Relaxed point defects in MgTa2N4 (Cmcm)

Each is one defect in a periodic cell, named by the atoms that it adds and removes. Nearby atoms may have rearranged, and its site needn't be the most stable one. Unless it was free, the lattice is the bulk crystal's, which may come from another functional.

One interstitial Mg atom (Mg15N56Ta28, charge +2), loosely relaxed in r2SCAN:
99
Lattice="0 -9.8923 0 0 0 10.4178 -10.5587 -4.9461 0" pbc="T T T"
Ta -7.485 -11.252 0.795
Ta -4.495 -11.191 0.822
Ta -6.011 -6.277 0.829
Ta -0.01 -6.328 0.797
Ta -9.034 -6.157 0.799
Ta -3.007 -6.238 0.822
Ta -1.488 -1.326 0.829
N -10.53 -7.559 1.125
N -7.542 -7.559 1.121
N -9.031 -12.516 1.176
N -6.018 -12.509 1.193
N -4.511 -7.558 1.173
N -1.494 -7.565 1.191
N -2.996 -2.612 1.171
Mg -9.039 -8.916 1.483
Mg -3.006 -8.786 2.55
Mg -7.523 -3.84 2.538
Mg -10.549 -13.731 2.618
N -4.514 -10.309 2.584
N -1.483 -10.319 2.583
N -10.427 -10.226 2.585
N -7.641 -10.228 2.582
Mg -6.041 -8.8 2.598
N -6.025 -5.372 2.583
N -2.994 -5.363 2.583
N -9.034 -5.345 2.583
Mg -1.472 -3.851 2.58
Mg -4.505 -3.837 2.597
Mg -9.032 -8.913 3.687
N -9.04 -12.513 3.993
N -6.017 -12.51 3.977
N -10.53 -7.559 4.048
N -7.54 -7.557 4.039
N -4.517 -7.556 3.997
N -1.494 -7.562 3.976
N -2.999 -2.607 3.992
Ta -4.505 -11.182 4.35
Ta -6.026 -6.268 4.34
Ta -3.018 -6.248 4.346
Ta -1.498 -1.324 4.342
Ta -7.5 -11.268 4.365
Ta -0.026 -6.3 4.369
Ta -9.039 -6.157 4.372
N -6.006 -9.893 5.173
N -2.991 -9.908 5.192
N -7.53 -4.96 5.206
N -4.511 -4.953 5.182
N -1.496 -4.954 5.184
N -10.528 -4.939 5.177
N -9.028 -9.959 5.316
Ta -9.041 -13.505 6.042
Ta -4.509 -8.599 6.032
Ta -1.508 -8.61 6.032
Ta -6.013 -3.658 6.031
Ta -3.014 -3.665 6.03
Ta -7.5 -8.587 6.1
Ta -0.019 -3.616 6.095
N -10.55 -12.229 6.372
N -7.515 -12.228 6.364
N -9.027 -7.299 6.414
N -6.003 -7.29 6.406
N -2.99 -7.3 6.377
N -4.512 -2.355 6.381
N -1.506 -2.34 6.403
Mg -7.538 -6.033 7.736
Mg -9.029 -10.98 7.781
Mg -5.98 -11.04 7.824
Mg -2.988 -11.025 7.758
N -7.482 -9.532 7.796
N -4.496 -9.493 7.793
N -1.483 -9.489 7.792
Mg -4.516 -6.079 7.806
Mg -1.52 -6.094 7.791
Mg -10.522 -6.036 7.84
N -0.021 -4.586 7.788
N -9.033 -4.518 7.792
N -6.023 -4.541 7.791
N -3.011 -4.549 7.792
N -10.549 -12.226 9.224
N -7.512 -12.227 9.219
N -9.035 -7.296 9.169
N -5.999 -7.281 9.181
N -2.992 -7.299 9.204
N -4.516 -2.351 9.206
N -1.501 -2.339 9.183
Ta -9.032 -13.506 9.536
Ta -7.497 -8.558 9.483
Ta -1.505 -8.609 9.546
Ta -6.005 -3.669 9.548
Ta -3.007 -3.645 9.546
Ta -0.017 -3.642 9.482
Ta -4.505 -8.604 9.551
N -9.033 -9.955 10.27
N -6.008 -9.901 10.402
N -2.994 -9.896 10.407
N -10.533 -4.955 10.383
N -4.512 -4.956 10.396
N -1.499 -4.953 10.402
N -7.531 -4.942 10.408

One interstitial Ta atom (Mg14N56Ta29, charge +5), loosely relaxed in r2SCAN:
99
Lattice="0 -9.8923 0 0 0 10.4178 -10.5587 -4.9461 0" pbc="T T T"
N -6.041 -9.883 0.015
Ta -9.226 -6.263 0.411
Ta -5.859 -6.258 0.404
Ta -10.532 -11.224 0.855
Ta -7.544 -11.166 0.851
Ta -4.544 -11.221 0.853
Ta -2.946 -6.253 0.861
Ta -1.577 -1.313 0.862
N -7.54 -7.58 1.093
N -4.531 -7.535 1.137
N -0.003 -2.59 1.146
N -9.038 -12.499 1.182
N -6.052 -12.495 1.176
N -1.505 -7.571 1.191
N -3.028 -2.625 1.195
Mg -5.936 -8.855 2.539
N -7.549 -10.28 2.6
N -4.495 -10.318 2.6
N -1.52 -10.304 2.601
Mg -9.163 -8.85 2.61
Mg -3.006 -8.777 2.609
Mg -0.007 -8.803 2.601
Ta -7.546 -6.397 2.606
N -3.009 -5.361 2.602
N -0.033 -5.376 2.602
N -9.067 -5.305 2.601
N -6.022 -5.311 2.602
Mg -4.527 -3.858 2.602
Mg -1.526 -3.834 2.601
Mg -7.549 -3.616 2.608
N -9.035 -12.494 4.023
N -6.051 -12.489 4.024
N -1.501 -7.567 4.015
N -3.027 -2.621 4.01
N -7.543 -7.577 4.119
N -4.523 -7.533 4.064
N -0.001 -2.586 4.06
Ta -4.543 -11.216 4.35
Ta -2.941 -6.248 4.347
Ta -1.572 -1.31 4.342
Ta -10.526 -11.223 4.352
Ta -7.536 -11.159 4.352
Ta -9.221 -6.259 4.796
Ta -5.849 -6.269 4.788
N -9.051 -9.883 5.202
N -6.041 -9.887 5.203
N -3.021 -9.896 5.215
N -4.5 -4.931 5.244
N -1.51 -4.945 5.21
N -0.029 -9.886 5.255
N -7.546 -4.939 5.277
Ta -9.017 -13.455 6.09
Ta -7.529 -8.678 6.055
Ta -4.439 -8.657 6.052
Ta -1.485 -8.557 6.081
Ta -0.068 -3.718 6.051
Ta -6.049 -3.566 6.086
Ta -3.024 -3.608 6.076
N -7.536 -12.185 6.426
N -3.014 -7.293 6.418
N 0 -7.257 6.402
N -4.517 -2.308 6.402
N -1.505 -2.345 6.413
N -9.045 -7.308 6.458
N -6.037 -7.304 6.461
Mg -9.065 -10.988 7.814
Mg -6.008 -10.99 7.8
Mg -2.997 -11.005 7.815
N -7.538 -9.521 7.811
N -4.52 -9.503 7.811
N -1.498 -9.484 7.81
Mg -4.49 -6.067 7.806
Mg -1.531 -6.059 7.815
Mg -7.539 -6.027 7.812
N -0.007 -4.563 7.811
N -9.066 -4.513 7.81
N -6.016 -4.511 7.809
N -3.027 -4.537 7.809
Mg -0.038 -1.126 7.811
N -7.541 -12.185 9.198
N -9.046 -7.312 9.166
N -6.04 -7.307 9.157
N -3.016 -7.294 9.204
N -0.003 -7.259 9.222
N -4.519 -2.307 9.217
N -1.507 -2.346 9.211
Ta -9.025 -13.46 9.529
Ta -1.49 -8.562 9.539
Ta -6.05 -3.56 9.529
Ta -3.025 -3.615 9.537
Ta -7.533 -8.68 9.564
Ta -4.443 -8.655 9.57
Ta -0.07 -3.72 9.57
N -7.544 -4.95 10.338
N -9.053 -9.889 10.415
N -3.02 -9.899 10.401
N -0.029 -9.889 10.366
N -1.513 -4.95 10.407
N -4.501 -4.933 10.375

N in place of one Mg atom (Mg13N57Ta28, charge +1), loosely relaxed in r2SCAN:
98
Lattice="0 -9.8923 0 0 0 10.4178 -10.5587 -4.9461 0" pbc="T T T"
N -7.577 -4.933 -0.001
Ta -9.047 -6.338 0.629
Ta -1.475 -1.404 0.628
Ta -6.057 -6.194 0.847
Ta -10.549 -11.295 0.895
Ta -7.498 -11.183 0.853
Ta -4.468 -11.149 0.85
Ta -3.037 -6.233 0.852
N -1.571 -7.534 1.149
N -0.005 -2.671 1.132
N -8.989 -12.479 1.152
N -5.991 -12.453 1.174
N -7.567 -7.523 1.196
N -4.569 -7.505 1.172
N -2.993 -2.575 1.2
N -1.153 -10.273 2.521
N -9.412 -5.329 2.507
N -7.506 -10.249 2.593
N -4.405 -10.233 2.596
Mg -2.718 -8.782 2.616
Mg -9.056 -8.728 2.605
Mg -5.95 -8.736 2.574
N -0.002 -5.358 2.594
N -6.16 -5.294 2.596
N -3.058 -5.306 2.595
Mg -7.846 -3.837 2.628
Mg -4.622 -3.794 2.59
Mg -1.518 -3.787 2.602
N -10.556 -14.632 2.828
N -5.997 -12.446 4.022
N -7.576 -7.509 4.005
N -4.572 -7.5 4.022
N -2.996 -2.561 3.996
N -0.005 -2.601 4.02
N -8.983 -12.472 4.063
N -1.582 -7.529 4.065
Ta -10.554 -11.299 4.286
Ta -7.503 -11.166 4.336
Ta -4.48 -11.142 4.339
Ta -6.063 -6.197 4.346
Ta -3.047 -6.223 4.337
Ta -9.054 -6.345 4.632
Ta -1.496 -1.399 4.617
N -9.056 -9.887 5.192
N -6.029 -9.85 5.205
N -3.002 -9.861 5.199
N -7.577 -4.914 5.188
N -4.547 -4.898 5.194
N -1.524 -4.938 5.193
N -0.009 -0.036 5.339
Ta -10.555 -8.75 6.007
Ta -7.485 -8.617 6.044
Ta -3.058 -3.671 6.046
Ta -9.045 -13.497 6.059
Ta -1.504 -8.558 6.057
Ta -4.509 -8.533 6.06
Ta -6.036 -3.582 6.056
N -7.522 -12.194 6.424
N -9.067 -7.289 6.393
N -6.058 -7.259 6.405
N 0 -7.265 6.39
N -3.037 -7.249 6.424
N -4.502 -2.313 6.403
N -1.502 -2.343 6.386
Mg -9.028 -11.018 7.836
Mg -6.018 -10.987 7.807
Mg -3.036 -10.997 7.83
N -7.54 -9.477 7.803
N -4.527 -9.454 7.807
N -1.531 -9.463 7.812
Mg -1.53 -6.076 7.831
Mg -7.523 -6.05 7.833
Mg -4.544 -6.043 7.817
N -0.003 -4.582 7.795
N -9.029 -4.519 7.811
N -6.035 -4.507 7.806
N -3.022 -4.534 7.801
Mg -0.001 -1.115 7.833
N -10.556 -12.22 9.24
N -7.525 -12.201 9.207
N -9.066 -7.303 9.202
N -6.056 -7.263 9.209
N -3.031 -7.259 9.204
N -1.499 -2.351 9.198
N -4.499 -2.314 9.211
Ta -9.038 -13.515 9.57
Ta -10.545 -8.71 9.597
Ta -7.501 -8.62 9.567
Ta -1.504 -8.575 9.572
Ta -4.519 -8.539 9.561
Ta -3.026 -3.673 9.563
Ta -6.015 -3.585 9.557
N -0.008 -0.049 10.31
N -9.05 -9.901 10.392
N -6.025 -9.855 10.411
N -2.998 -9.872 10.416
N -1.53 -4.951 10.391
N -4.55 -4.906 10.41

N in place of one Mg atom (Mg13N57Ta28, charge +3), loosely relaxed in r2SCAN:
98
Lattice="0 -9.8923 0 0 0 10.4178 -10.5587 -4.9461 0" pbc="T T T"
N -7.573 -4.924 0.001
Ta -9.047 -6.38 0.442
Ta -1.502 -1.436 0.443
Ta -10.55 -11.301 0.925
Ta -7.509 -11.17 0.862
Ta -4.475 -11.161 0.862
Ta -6.063 -6.208 0.854
Ta -3.037 -6.227 0.861
N -8.988 -12.482 1.158
N -6.005 -12.458 1.192
N -7.582 -7.513 1.177
N -4.558 -7.513 1.189
N -1.572 -7.534 1.154
N -2.981 -2.567 1.188
N -0.002 -2.564 1.168
N -7.517 -10.245 2.601
N -4.415 -10.238 2.601
N -1.172 -10.082 2.602
Mg -9.052 -8.688 2.601
Mg -5.982 -8.746 2.599
Mg -2.916 -8.678 2.592
N -6.147 -5.302 2.601
N -3.042 -5.305 2.6
N -0.001 -5.331 2.601
N -9.39 -5.136 2.599
Mg -4.585 -3.806 2.611
Mg -7.647 -3.735 2.586
Mg -1.519 -3.744 2.598
N -0.001 -0.051 2.601
N -8.989 -12.483 4.046
N -6.003 -12.457 4.01
N -7.582 -7.513 4.023
N -4.559 -7.51 4.013
N -1.571 -7.534 4.048
N -2.982 -2.567 4.014
N -0.003 -2.565 4.035
Ta -10.55 -11.297 4.278
Ta -7.506 -11.176 4.34
Ta -4.474 -11.155 4.345
Ta -3.037 -6.229 4.343
Ta -6.065 -6.209 4.35
Ta -9.046 -6.38 4.758
Ta -1.502 -1.439 4.756
N -9.062 -9.896 5.205
N -6.03 -9.86 5.207
N -3.001 -9.876 5.213
N -7.571 -4.929 5.209
N -4.543 -4.905 5.199
N -1.512 -4.945 5.21
N -0.006 -0.03 5.318
Ta -10.551 -8.798 6.009
Ta -9.047 -13.489 6.06
Ta -7.456 -8.642 6.052
Ta -4.494 -8.543 6.06
Ta -1.497 -8.547 6.057
Ta -3.089 -3.7 6.057
Ta -6.05 -3.592 6.06
N -10.556 -12.206 6.383
N -7.524 -12.191 6.415
N -6.051 -7.273 6.407
N -3.033 -7.249 6.415
N -4.507 -2.326 6.407
N -9.062 -7.309 6.457
N -1.505 -2.362 6.455
Mg -9.016 -11.022 7.814
Mg -6.006 -10.996 7.811
Mg -3.042 -10.994 7.804
N -7.534 -9.49 7.81
N -4.517 -9.458 7.81
N -1.526 -9.454 7.809
Mg -10.557 -6.052 7.811
Mg -4.56 -6.055 7.822
Mg -1.54 -6.081 7.807
Mg -7.517 -6.047 7.801
N -3.032 -4.551 7.81
N -0.003 -4.593 7.81
N -9.031 -4.508 7.81
N -6.045 -4.51 7.81
N -10.557 -12.202 9.24
N -7.526 -12.188 9.203
N -9.062 -7.31 9.162
N -6.05 -7.27 9.212
N -3.034 -7.247 9.203
N -1.506 -2.361 9.163
N -4.509 -2.324 9.213
Ta -9.045 -13.489 9.556
Ta -10.553 -8.797 9.61
Ta -7.454 -8.638 9.565
Ta -4.495 -8.546 9.556
Ta -1.5 -8.545 9.555
Ta -3.089 -3.697 9.56
Ta -6.052 -3.589 9.556
N -0.007 -0.03 10.298
N -9.063 -9.896 10.412
N -6.028 -9.86 10.412
N -3 -9.873 10.411
N -4.544 -4.907 10.412
N -1.514 -4.945 10.408

N in place of one Mg atom (Mg13N57Ta28, charge -1), loosely relaxed in r2SCAN:
98
Lattice="0 -9.8923 0 0 0 10.4178 -10.5587 -4.9461 0" pbc="T T T"
N -9.045 -9.902 0.019
N -2.998 -9.891 0.005
N -4.536 -4.943 0.015
Ta -7.498 -11.171 0.841
Ta -4.502 -11.213 0.842
Ta -9.089 -6.239 0.84
Ta -3.072 -6.183 0.82
Ta -6.076 -6.253 0.859
Ta -1.503 -1.301 0.862
Ta -10.492 -11.239 0.959
N -8.959 -12.484 1.146
N -6.01 -12.5 1.174
N -7.546 -7.575 1.171
N -4.56 -7.546 1.193
N -3.022 -2.639 1.17
N -0.005 -2.62 1.173
N -1.57 -7.533 1.409
N -1.614 -10.419 2.602
N -7.504 -10.28 2.603
N -4.54 -10.319 2.603
N -10.525 -10.169 2.607
Mg -6.021 -8.761 2.593
Mg -3.088 -8.828 2.648
Mg -9.006 -8.712 2.595
N -0.857 -7.867 2.586
N -9.024 -5.49 2.601
N -6.094 -5.332 2.602
N -3.035 -5.331 2.6
Mg -7.778 -3.82 2.604
Mg -4.601 -3.816 2.592
Mg -1.524 -3.789 2.595
N -1.548 -7.524 3.789
N -6.008 -12.498 4.025
N -7.54 -7.572 4.033
N -4.546 -7.543 4.003
N -3.016 -2.634 4.036
N 0 -2.616 4.037
N -8.962 -12.467 4.062
Ta -10.483 -11.212 4.277
Ta -6.063 -6.256 4.349
Ta -1.492 -1.296 4.344
Ta -7.49 -11.171 4.372
Ta -4.496 -11.221 4.37
Ta -9.078 -6.236 4.365
Ta -3.055 -6.169 4.371
N -9.042 -9.899 5.199
N -5.995 -9.888 5.229
N -2.995 -9.88 5.18
N -10.557 -4.959 5.237
N -1.505 -4.95 5.214
N -7.555 -4.937 5.216
N -4.531 -4.942 5.194
Ta -9.022 -13.528 6.026
Ta -4.52 -8.589 6.026
Ta -0.002 -3.688 6.04
Ta -7.548 -8.564 6.057
Ta -1.474 -8.638 6.054
Ta -6.019 -3.63 6.052
Ta -2.982 -3.64 6.062
N -2.957 -7.293 6.319
N -0.014 -7.284 6.34
N -7.511 -12.222 6.426
N -9.044 -7.297 6.427
N -6.013 -7.276 6.408
N -1.495 -2.356 6.435
N -4.507 -2.33 6.415
Mg -9.009 -11.011 7.798
Mg -6.009 -10.992 7.805
Mg -3.017 -11.03 7.81
N -10.546 -9.523 7.814
N -7.524 -9.488 7.811
N -4.486 -9.452 7.808
N -1.497 -9.49 7.811
Mg -10.527 -6.11 7.834
Mg -4.553 -6.06 7.795
Mg -1.502 -6.088 7.817
Mg -7.551 -6.04 7.826
N -3.028 -4.575 7.812
N -9.055 -4.503 7.811
N -6.025 -4.538 7.811
N -7.518 -12.217 9.194
N -9.055 -7.302 9.201
N -6.027 -7.278 9.209
N -1.498 -2.362 9.194
N -4.51 -2.332 9.203
N -2.967 -7.29 9.301
N -0.02 -7.283 9.293
Ta -9.032 -13.514 9.593
Ta -7.562 -8.566 9.565
Ta -4.538 -8.584 9.589
Ta -1.488 -8.641 9.565
Ta -0.013 -3.708 9.592
Ta -6.029 -3.626 9.565
Ta -2.99 -3.63 9.56
N -5.997 -9.89 10.399
N -1.513 -4.96 10.413
N -7.556 -4.942 10.398
N -0.005 -0.023 10.373

N in place of one Mg atom (Mg13N57Ta28, charge +2, atomic moments summing to 0.7 μB), loosely relaxed in r2SCAN:
98
Lattice="0 -9.8923 0 0 0 10.4178 -10.5587 -4.9461 0" pbc="T T T"
Ta -9.05 -6.359 0.538
Ta -1.486 -1.419 0.539
Ta -6.059 -6.194 0.85
Ta -10.548 -11.297 0.914
Ta -7.5 -11.181 0.862
Ta -4.473 -11.148 0.857
Ta -3.039 -6.235 0.861
N -8.988 -12.48 1.155
N -5.996 -12.455 1.179
N -7.567 -7.517 1.183
N -4.566 -7.508 1.176
N -1.569 -7.532 1.151
N -2.994 -2.57 1.191
N -0.002 -2.617 1.156
N -1.166 -10.211 2.521
N -9.398 -5.268 2.517
N -7.511 -10.242 2.597
N -4.408 -10.232 2.598
Mg -2.781 -8.751 2.617
Mg -9.05 -8.697 2.603
Mg -5.957 -8.737 2.576
N -6.155 -5.295 2.599
N -3.05 -5.3 2.598
N -0.001 -5.336 2.596
Mg -7.784 -3.809 2.622
Mg -4.612 -3.796 2.588
Mg -1.522 -3.753 2.603
N -0.001 -9.801 2.743
N -6 -12.452 4.017
N -7.574 -7.512 4.019
N -4.565 -7.506 4.018
N -2.993 -2.565 4.009
N -0.004 -2.587 4.034
N -8.987 -12.479 4.052
N -1.573 -7.531 4.054
Ta -10.551 -11.299 4.274
Ta -7.5 -11.172 4.332
Ta -4.475 -11.149 4.338
Ta -6.063 -6.202 4.346
Ta -3.044 -6.229 4.334
Ta -9.052 -6.364 4.696
Ta -1.494 -1.421 4.692
N -9.06 -9.895 5.196
N -6.032 -9.853 5.21
N -3.002 -9.868 5.203
N -7.576 -4.919 5.195
N -4.543 -4.901 5.201
N -1.518 -4.944 5.199
N -0.007 -0.023 5.331
Ta -10.552 -8.781 5.997
Ta -7.473 -8.628 6.048
Ta -9.044 -13.493 6.065
Ta -1.503 -8.552 6.061
Ta -4.496 -8.539 6.062
Ta -3.071 -3.686 6.051
Ta -6.049 -3.588 6.061
N -10.558 -12.207 6.379
N -7.523 -12.188 6.416
N -9.067 -7.297 6.427
N -6.056 -7.269 6.406
N -3.036 -7.245 6.416
N -4.505 -2.322 6.405
N -1.502 -2.349 6.423
Mg -9.024 -11.021 7.826
Mg -6.012 -10.991 7.803
Mg -3.04 -10.995 7.829
N -7.541 -9.483 7.806
N -4.523 -9.455 7.809
N -1.534 -9.456 7.811
Mg -1.534 -6.081 7.823
Mg -7.52 -6.047 7.831
Mg -4.554 -6.05 7.814
N -0.004 -4.584 7.802
N -9.024 -4.51 7.813
N -6.039 -4.508 7.808
N -3.025 -4.544 7.805
Mg 0.001 -1.103 7.835
N -10.557 -12.211 9.241
N -7.527 -12.19 9.205
N -9.071 -7.303 9.188
N -6.058 -7.27 9.209
N -3.032 -7.249 9.204
N -1.498 -2.354 9.187
N -4.501 -2.32 9.21
Ta -9.04 -13.502 9.564
Ta -10.548 -8.764 9.607
Ta -7.485 -8.631 9.568
Ta -1.503 -8.562 9.564
Ta -4.503 -8.538 9.557
Ta -3.052 -3.687 9.562
Ta -6.036 -3.582 9.555
N -0.007 -0.034 10.298
N -9.058 -9.902 10.405
N -3.001 -9.874 10.409
N -6.03 -9.849 10.412
N -1.521 -4.951 10.402
N -7.575 -4.928 10.415
N -4.544 -4.899 10.413

N in place of one Ta atom (Mg14N57Ta27, charge +1, atomic moments summing to 0.7 μB), loosely relaxed in r2SCAN:
98
Lattice="0 -9.8923 0 0 0 10.4178 -10.5587 -4.9461 0" pbc="T T T"
N -6.038 -9.859 0.02
N -2.989 -9.83 0.032
N -8.946 -9.727 0.003
N -7.573 -4.888 0.033
N -4.524 -4.916 0.025
Ta -7.61 -11.027 0.766
Ta -9.029 -6.161 0.826
Ta -2.971 -6.09 0.753
Ta -1.541 -1.212 0.829
Ta -4.603 -11.217 0.857
Ta -5.975 -6.276 0.858
N -9.396 -12.288 1.106
N -1.161 -7.333 1.118
N -0.005 -2.606 1.148
N -6.117 -12.454 1.207
N -7.536 -7.506 1.174
N -4.449 -7.506 1.197
N -3.032 -2.56 1.168
N -0.001 -6.835 1.464
Mg -9.07 -8.775 2.236
Mg -1.49 -3.843 2.22
N -0.003 -5.771 2.315
N -7.646 -10.284 2.596
N -4.581 -10.292 2.618
N -1.539 -10.302 2.61
N -9.024 -5.356 2.61
N -5.98 -5.341 2.616
N -2.922 -5.335 2.585
Mg -6.099 -8.785 2.69
Mg -7.476 -3.868 2.75
Mg -4.469 -3.833 2.662
Mg -3.093 -8.822 2.774
Mg -0.004 -8.943 3.045
N -10.556 -7.639 3.933
N -9.048 -12.539 3.969
N -6.059 -12.501 4.019
N -7.495 -7.573 3.996
N -4.505 -7.553 4.017
N -1.516 -7.594 3.97
N -3.066 -2.624 3.994
Ta -9.014 -6.377 4.334
Ta -2.961 -6.255 4.336
Ta -1.497 -1.44 4.33
Ta -7.548 -11.204 4.354
Ta -4.536 -11.187 4.361
Ta -5.977 -6.232 4.359
Ta -10.531 -11.307 4.608
N -0.013 -0.032 5.108
N -9.087 -9.943 5.202
N -6.067 -9.887 5.181
N -3.044 -9.904 5.199
N -7.536 -4.967 5.196
N -1.485 -4.996 5.195
N -4.515 -4.941 5.193
Ta -9.011 -13.648 6.035
Ta -1.526 -8.7 6.031
Ta -10.549 -8.612 6.083
Ta -7.502 -8.604 6.053
Ta -4.511 -8.56 6.077
Ta -3.032 -3.675 6.052
Ta -6.028 -3.614 6.078
N -9.049 -7.305 6.338
N 0.001 -7.34 6.33
N -1.505 -2.362 6.335
N -7.575 -12.261 6.393
N -6.033 -7.275 6.41
N -2.985 -7.314 6.386
N -4.521 -2.335 6.404
Mg -3.024 -10.986 7.735
N -7.527 -9.475 7.8
N -1.508 -9.518 7.789
N -4.514 -9.444 7.839
Mg -7.538 -6.034 7.757
N -9.056 -4.567 7.793
N -6.047 -4.498 7.84
N -3.038 -4.529 7.802
N 0 -4.549 7.833
Mg -9.024 -11.01 7.854
Mg -6.011 -10.975 7.918
Mg -1.533 -6.057 7.891
Mg -4.55 -6.034 7.881
Mg -10.555 -6.099 8.016
N -0.003 -7.353 8.977
N -9.048 -7.241 9.18
N -5.968 -7.219 9.24
N -4.597 -2.271 9.237
N -1.511 -2.298 9.177
N -7.596 -12.186 9.272
N -2.961 -7.243 9.268
Ta -9.117 -13.48 9.528
Ta -7.558 -8.464 9.521
Ta -1.454 -8.55 9.518
Ta -3.008 -3.512 9.528
Ta -4.491 -8.574 9.627
Ta -6.08 -3.63 9.626
Ta -0.005 -3.744 9.666
N -0.003 -9.877 10.364
N -1.617 -4.79 10.4

Mg in place of one N atom (Mg15N55Ta28, charge +1), loosely relaxed in r2SCAN:
98
Lattice="0 -9.8923 0 0 0 10.4178 -10.5587 -4.9461 0" pbc="T T T"
Ta -7.552 -11.198 0.817
Ta -4.566 -11.175 0.765
Ta -8.926 -6.381 0.758
Ta -5.982 -6.224 0.773
Ta -3.013 -6.245 0.824
Ta -0.008 -6.197 0.791
Ta -1.622 -1.452 0.775
N -9.056 -12.566 1.12
N -1.5 -7.613 1.129
N -10.556 -7.531 1.132
N -6.049 -12.558 1.165
N -7.517 -7.603 1.214
N -4.501 -7.592 1.171
N -3.043 -2.682 1.214
Mg 0 -9.091 1.263
Mg -7.57 -3.864 2.425
N -1.403 -10.249 2.548
Mg -2.986 -8.8 2.457
N -10.556 -10.301 2.582
N -7.545 -10.32 2.581
N -4.519 -10.318 2.56
Mg -9.042 -8.8 2.626
Mg -6.011 -8.761 2.583
N -6.038 -5.379 2.565
N -3.011 -5.383 2.587
N -9.158 -5.305 2.55
Mg -4.547 -3.818 2.555
Mg -1.525 -3.863 2.657
Mg 0 -8.871 3.55
N -9.068 -12.495 4.047
N -6.027 -12.501 3.989
N -7.548 -7.559 3.982
N -4.531 -7.551 3.994
N -3.011 -2.612 3.984
N -0.001 -2.621 3.982
N -1.492 -7.552 4.051
Ta -7.533 -11.239 4.334
Ta -4.537 -11.178 4.323
Ta -9.028 -6.277 4.322
Ta -3.019 -6.289 4.347
Ta -6.025 -6.226 4.334
Ta -1.535 -1.331 4.33
Ta -0.002 -6.163 4.371
N -9.052 -9.899 5.199
N -6.025 -9.896 5.175
N -3.011 -9.897 5.174
N -10.554 -4.976 5.24
N -7.541 -4.951 5.18
N -4.523 -4.957 5.186
N -1.499 -4.939 5.19
Ta -7.525 -8.573 6.009
Ta -4.527 -8.618 6.034
Ta -10.557 -8.55 6.031
Ta -6.027 -3.674 6.048
Ta -3.034 -3.627 6.026
Ta -9.028 -13.551 6.094
Ta -1.526 -8.597 6.089
N -10.552 -12.243 6.425
N -7.534 -12.244 6.396
N -9.04 -7.277 6.362
N -6.023 -7.298 6.382
N -3.013 -7.296 6.396
N -4.526 -2.352 6.383
N -1.506 -2.329 6.363
Mg -9.048 -10.96 7.644
Mg -10.553 -6.085 7.739
Mg -1.495 -6.028 7.69
Mg -6.023 -11.052 7.8
N -10.557 -9.46 7.788
N -7.542 -9.482 7.771
N -4.533 -9.485 7.799
N -1.504 -9.536 7.802
Mg -4.524 -6.109 7.779
N -9.042 -4.59 7.81
N -6.017 -4.545 7.807
N -3.006 -4.543 7.781
Mg -3.032 -11.034 7.912
Mg -7.518 -6.096 7.889
N -7.497 -12.18 9.16
N 0.001 -7.355 9.226
N -6.057 -7.283 9.21
N -3.052 -7.256 9.159
N -9.037 -7.248 9.224
N -4.499 -2.316 9.205
N -1.51 -2.292 9.231
Ta -8.937 -13.457 9.481
Ta -7.527 -8.672 9.536
Ta -1.621 -8.537 9.481
Ta -3.014 -3.707 9.545
Ta -10.548 -8.597 9.568
Ta -4.567 -8.635 9.588
Ta -5.987 -3.673 9.603
N -9.069 -9.905 10.391
N -6.06 -9.925 10.385
N -3 -9.913 10.382
N -1.484 -4.955 10.398
N -7.555 -4.95 10.402
N -4.494 -4.948 10.407
